Relaxed surfaces of PbZr3Si4O16 (C222)

Miller indices refer to the conventional cell with roughly a = 9.4 Å, b = 6.0 Å, c = 9.4 Å. A slab's termination, or an adsorbate's site, needn't be the most stable one. Unless it was free, the lattice is the bulk crystal's, which may come from another functional.

A (101) slab (64 O, 4 Pb, 16 Si and 12 Zr atoms), relaxed in r2SCAN+rVV10:
96
Lattice="6.0242 0 0 0 13.2655 0 0 0 27.4398" pbc="T T F"
O 1.83 0.012 7.526
O 2.752 3.35 7.599
O 1.772 6.636 7.595
O 2.757 9.934 7.561
O 4.099 1.232 8.63
O 0.355 2.197 8.603
O 4.13 5.453 8.642
O 4.133 7.826 8.627
O 0.406 8.745 8.622
Si 1.54 9.934 8.611
O 0.362 11.09 8.567
O 4.107 12.062 8.615
Pb 0.059 0.013 8.742
Si 2.989 0.012 8.669
Si 1.542 3.349 8.656
O 0.399 4.535 8.653
Si 2.986 6.64 8.653
Zr 4.443 3.345 8.814
Zr 0.077 6.637 8.805
Zr 4.459 9.938 8.779
O 2.558 9.963 9.932
O 2.053 0.015 10.022
O 2.514 3.325 10.001
O 1.999 6.638 9.992
O 5.618 6.629 10.839
O 4.954 9.957 10.805
O 5.625 0.027 10.867
O 4.917 3.332 10.851
O 1.032 8.712 12.05
Zr 1.519 0.026 12.065
Si 4.521 0.031 12.067
O 3.45 1.251 12.081
O 1.063 2.11 12.071
Zr 2.987 3.324 12.073
Si 6.012 3.329 12.067
O 1.066 4.547 12.064
O 3.454 5.407 12.062
Zr 1.526 6.63 12.061
Si 4.524 6.626 12.051
O 3.426 7.824 12.06
Pb 2.984 9.965 12.06
Si 6.013 9.96 12.052
O 1.028 11.211 12.057
O 3.422 12.098 12.088
O 5.625 6.634 13.243
O 5.591 0.025 13.285
O 4.937 3.326 13.282
O 4.97 9.963 13.296
O 1.957 6.646 14.143
O 1.925 0.017 14.158
O 2.579 3.319 14.155
O 2.613 9.975 14.196
Si 3 0.014 15.373
Zr 5.999 0.019 15.367
O 4.075 1.233 15.369
O 0.438 2.092 15.359
Si 1.509 3.312 15.373
Zr 4.531 3.317 15.375
O 0.41 4.51 15.352
O 4.04 5.397 15.382
Si 3.001 6.648 15.388
Pb 5.996 6.643 15.379
O 4.044 7.897 15.39
O 0.414 8.785 15.38
Si 1.512 9.982 15.389
Zr 4.538 9.978 15.379
O 0.441 11.201 15.378
O 4.078 12.062 15.376
O 1.905 0.011 16.589
O 2.613 3.316 16.573
O 1.942 6.652 16.635
O 2.606 9.979 16.601
O 5.526 0.018 17.438
O 5.065 3.329 17.418
O 5.011 9.97 17.448
O 5.57 6.645 17.508
Zr 3.089 9.972 18.635
Zr 1.431 13.264 18.626
Pb 3.071 3.33 18.698
Zr 1.447 6.67 18.66
O 3.367 1.147 18.837
O 1.087 2.111 18.809
Si 6.001 3.331 18.771
O 1.095 4.546 18.825
Si 4.552 6.674 18.829
O 3.418 7.864 18.818
O 1.121 8.783 18.813
Si 5.998 9.968 18.787
O 1.118 11.156 18.798
O 3.411 12.074 18.787
Si 4.554 13.259 18.784
O 3.374 5.518 18.873
O 4.784 9.973 19.845
O 5.764 13.259 19.841
O 4.842 3.331 19.914
O 5.769 6.674 19.878

A (001) slab (32 O, 2 Pb, 8 Si and 6 Zr atoms), relaxed in r2SCAN+rVV10 with the first 24 atoms held:
48
Lattice="5.5725 0 0 -2.3163 5.0683 0 0 0 33.1296" pbc="T T F"
O 2.639 1.371 12.137
O 0.617 3.697 12.137
Si 2.786 0 12.992
Zr -1.158 2.534 12.998
O 4.09 0.476 13.84
O -0.834 4.592 13.84
O 0.324 2.126 14.477
O 2.932 2.942 14.477
Pb 0 0 15.362
Si 1.628 2.534 15.362
O 1.799 1.178 16.246
O 1.457 3.89 16.246
O 4.523 1.15 16.884
O -1.267 3.918 16.884
Zr 2.786 0 17.725
Si -1.158 2.534 17.731
O 3.106 2.098 18.586
O 0.15 2.97 18.586
O 1.31 0.442 19.198
O 1.946 4.626 19.198
Si 0 0 20.053
Zr 1.628 2.534 20.053
O -0.142 1.375 20.909
O 3.398 3.693 20.909
O 4.22 1.104 7.422
O -0.964 3.964 7.422
Si -1.158 2.534 8.211
Zr 2.786 0 8.435
O 3.062 2.236 9.153
O 0.194 2.832 9.153
O 1.329 0.424 9.838
O 1.927 4.644 9.838
Si 0 0 10.687
Zr 1.628 2.534 10.661
O -0.141 1.37 11.535
O 3.397 3.698 11.535
O 2.651 1.368 21.509
O 0.606 3.701 21.509
Si 2.786 0 22.366
Zr -1.158 2.534 22.38
O 4.121 0.436 23.194
O -0.865 4.633 23.194
O 0.283 2.279 23.901
O 2.973 2.789 23.901
Pb 0 0 24.723
Si 1.628 2.534 24.814
O 1.499 1.142 25.721
O 1.757 3.927 25.721

A (201) slab (48 O, 3 Pb, 12 Si and 9 Zr atoms), relaxed in r2SCAN+rVV10 with the first 34 atoms held:
72
Lattice="6.0242 0 0 -3.0121 10.4896 0 0 0 28.8072" pbc="T T F"
O 1.932 10.116 11.694
Zr 1.506 3.136 11.792
Si 4.518 3.131 11.789
O -1.048 6.698 11.931
O 3.444 1.98 12.181
O 1.08 1.158 12.459
Si 0 0.006 12.849
Zr 3.012 0.006 12.849
O 2.612 6.988 12.778
O -0.401 3.514 12.919
O -1.932 9.344 13.238
O 0.432 8.522 13.516
O 1.964 3.804 13.766
Zr -1.506 7.365 13.905
Si 1.506 7.371 13.908
O 4.944 0.386 14.003
O 0.401 6.237 14.28
O 4.061 5.386 14.556
O 2.58 0.658 14.828
Pb 0 4.203 14.946
Si 3.012 4.203 14.946
O 2.58 7.749 15.063
O 4.061 3.02 15.335
O 0.401 2.169 15.611
O -1.08 8.02 15.888
Si 1.506 1.036 15.983
Zr 4.518 1.041 15.986
O 1.964 4.602 16.125
O -2.58 10.374 16.375
O 1.08 9.552 16.653
O -0.401 4.892 16.972
Si 0 8.4 17.043
Zr 3.012 8.4 17.043
O 2.612 1.419 17.113
O 1.689 1.975 7.545
O 4.305 3.04 8.085
Si 2.995 2.15 8.529
O -0.313 9.041 8.609
Zr -0.013 2.047 8.727
O 3.992 0.873 8.969
O 0.371 0.066 9.196
O -1.222 5.886 9.587
Si -1.507 9.419 9.61
O 2.006 2.57 9.817
Zr 1.372 9.47 9.758
O 3.318 8.329 9.918
O 1.049 7.402 10.278
O -0.421 2.725 10.644
Si -0.073 6.26 10.681
Pb 3.034 6.312 10.755
O -0.528 9.819 10.893
O 1.04 5.086 11.013
O 3.407 4.27 11.469
O 1.091 7.243 17.387
O 3.47 6.471 17.836
O 5.096 1.718 17.928
Zr 1.485 5.26 18.046
Si -1.426 5.331 18.203
O -1.086 8.811 18.19
O 3.417 4.253 18.599
O 1.168 3.283 18.859
O 2.502 8.995 19.008
Pb 3.157 2.129 19.127
Si 0.027 2.141 19.204
O -0.212 5.657 19.207
O 1.107 0.973 19.649
O 3.475 0.149 19.966
Zr -1.489 9.499 20.105
O 4.927 2.56 20.291
Si 1.538 9.374 20.317
O 0.231 8.466 20.721
O 2.838 9.529 21.303

A (101) slab (96 O, 6 Pb, 24 Si and 18 Zr atoms), relaxed in r2SCAN+rVV10 with the first 48 atoms held:
144
Lattice="6.0242 0 0 0 13.2655 0 0 0 34.0725" pbc="T T F"
O 2.58 3.321 14.145
O 1.964 6.642 14.133
O 1.932 0.019 14.163
O 2.612 9.974 14.202
Zr 0 0.015 15.378
Si 3.012 0.015 15.378
O 4.092 1.23 15.373
O 0.432 2.098 15.369
Si 1.506 3.314 15.361
Zr 4.518 3.318 15.365
O 0.401 4.507 15.367
O 4.061 5.402 15.373
Pb 0 6.647 15.378
Si 3.012 6.647 15.378
O 4.061 7.893 15.383
O 0.401 8.788 15.389
Si 1.506 9.98 15.395
Zr 4.518 9.976 15.391
O 0.432 11.196 15.387
O 4.092 12.065 15.383
O 1.932 0.01 16.594
O 2.612 3.321 16.554
O 1.964 6.653 16.623
O 2.58 9.974 16.611
O 4.976 3.328 17.449
O 5.592 0.007 17.462
O 5.624 6.66 17.518
O 4.944 9.971 17.479
Zr 1.506 0.004 18.682
Si 4.518 0 18.678
O 3.413 1.193 18.683
O 1.048 2.088 18.69
Si 0 3.333 18.694
Pb 3.012 3.333 18.694
O 1.048 4.579 18.699
O 3.413 5.474 18.706
Zr 1.506 6.662 18.707
Si 4.518 6.667 18.711
O 3.444 7.883 18.703
O 1.08 8.751 18.7
Si 0 9.966 18.694
Zr 3.012 9.966 18.694
O 1.08 11.182 18.689
O 3.444 12.05 18.685
O 5.624 0.007 19.871
O 4.976 3.339 19.94
O 5.592 6.66 19.927
O 4.944 9.962 19.91
O 1.833 0.011 7.531
O 2.757 3.348 7.592
O 1.776 6.638 7.589
O 2.762 9.936 7.566
O 4.103 1.232 8.633
O 0.359 2.196 8.596
Si 1.546 3.349 8.647
O 0.403 4.535 8.645
O 4.133 5.453 8.635
Si 2.99 6.641 8.646
O 4.138 7.826 8.623
O 0.41 8.745 8.624
Si 1.545 9.935 8.616
O 0.366 11.091 8.572
O 4.112 12.063 8.62
Pb 0.063 0.013 8.747
Si 2.992 0.012 8.673
Zr 4.448 3.345 8.806
Zr 0.081 6.638 8.799
Zr 4.464 9.939 8.784
O 2.562 9.963 9.937
O 2.058 0.014 10.027
O 2.518 3.325 9.993
O 2.003 6.638 9.986
O 4.921 3.33 10.844
O 5.622 6.63 10.833
O 4.959 9.957 10.809
O 5.63 0.026 10.872
Si 4.529 6.625 12.047
Zr 1.524 0.025 12.069
Si 4.528 0.031 12.076
O 3.456 1.252 12.085
O 1.067 2.11 12.068
Zr 2.991 3.323 12.061
Si 6.016 3.328 12.061
O 1.069 4.546 12.057
O 3.459 5.406 12.054
Zr 1.529 6.63 12.053
O 3.431 7.823 12.056
O 1.034 8.712 12.056
Pb 2.988 9.965 12.065
Si 6.014 9.96 12.061
O 1.031 11.21 12.066
O 3.427 12.099 12.096
O 5.632 6.631 13.239
O 5.601 0.026 13.292
O 4.94 3.327 13.276
O 4.966 9.962 13.302
O 1.954 0.019 20.77
O 2.62 3.35 20.834
O 1.928 6.654 20.797
O 2.589 9.955 20.781
Si 3.002 0.021 22.012
Pb 6 0.016 22.007
O 4.047 1.269 22.017
O 0.419 2.158 22.016
Si 1.517 3.356 22.025
Zr 4.541 3.35 22.02
O 0.447 4.575 22.018
O 4.081 5.435 22.016
Si 3.004 6.652 22.011
Zr 6.003 6.657 22.012
O 4.08 7.87 22.005
O 0.444 8.729 21.988
Si 1.516 9.95 21.996
Zr 4.536 9.956 22.003
O 0.414 11.147 21.976
O 4.043 12.036 22.006
O 2.61 3.351 23.239
O 1.909 6.651 23.229
O 2.618 9.955 23.2
O 1.947 0.023 23.263
O 5.07 9.966 24.046
O 5.574 0.018 24.136
O 5.015 3.343 24.087
O 5.53 6.656 24.079
Zr 1.452 0.042 25.288
Zr 3.093 3.343 25.273
Zr 1.436 6.636 25.266
Pb 3.075 9.968 25.325
O 3.423 1.235 25.449
O 1.126 2.154 25.45
Si 6.002 3.34 25.426
O 1.121 4.528 25.437
O 3.415 5.446 25.428
Si 4.558 6.632 25.425
O 1.091 8.749 25.44
Si 6.005 9.969 25.399
Si 4.557 0.046 25.457
O 3.371 7.785 25.476
O 1.1 11.184 25.453
O 3.378 12.156 25.501
O 5.774 0.044 26.506
O 4.788 3.343 26.484
O 5.769 6.632 26.481
O 4.845 9.97 26.542
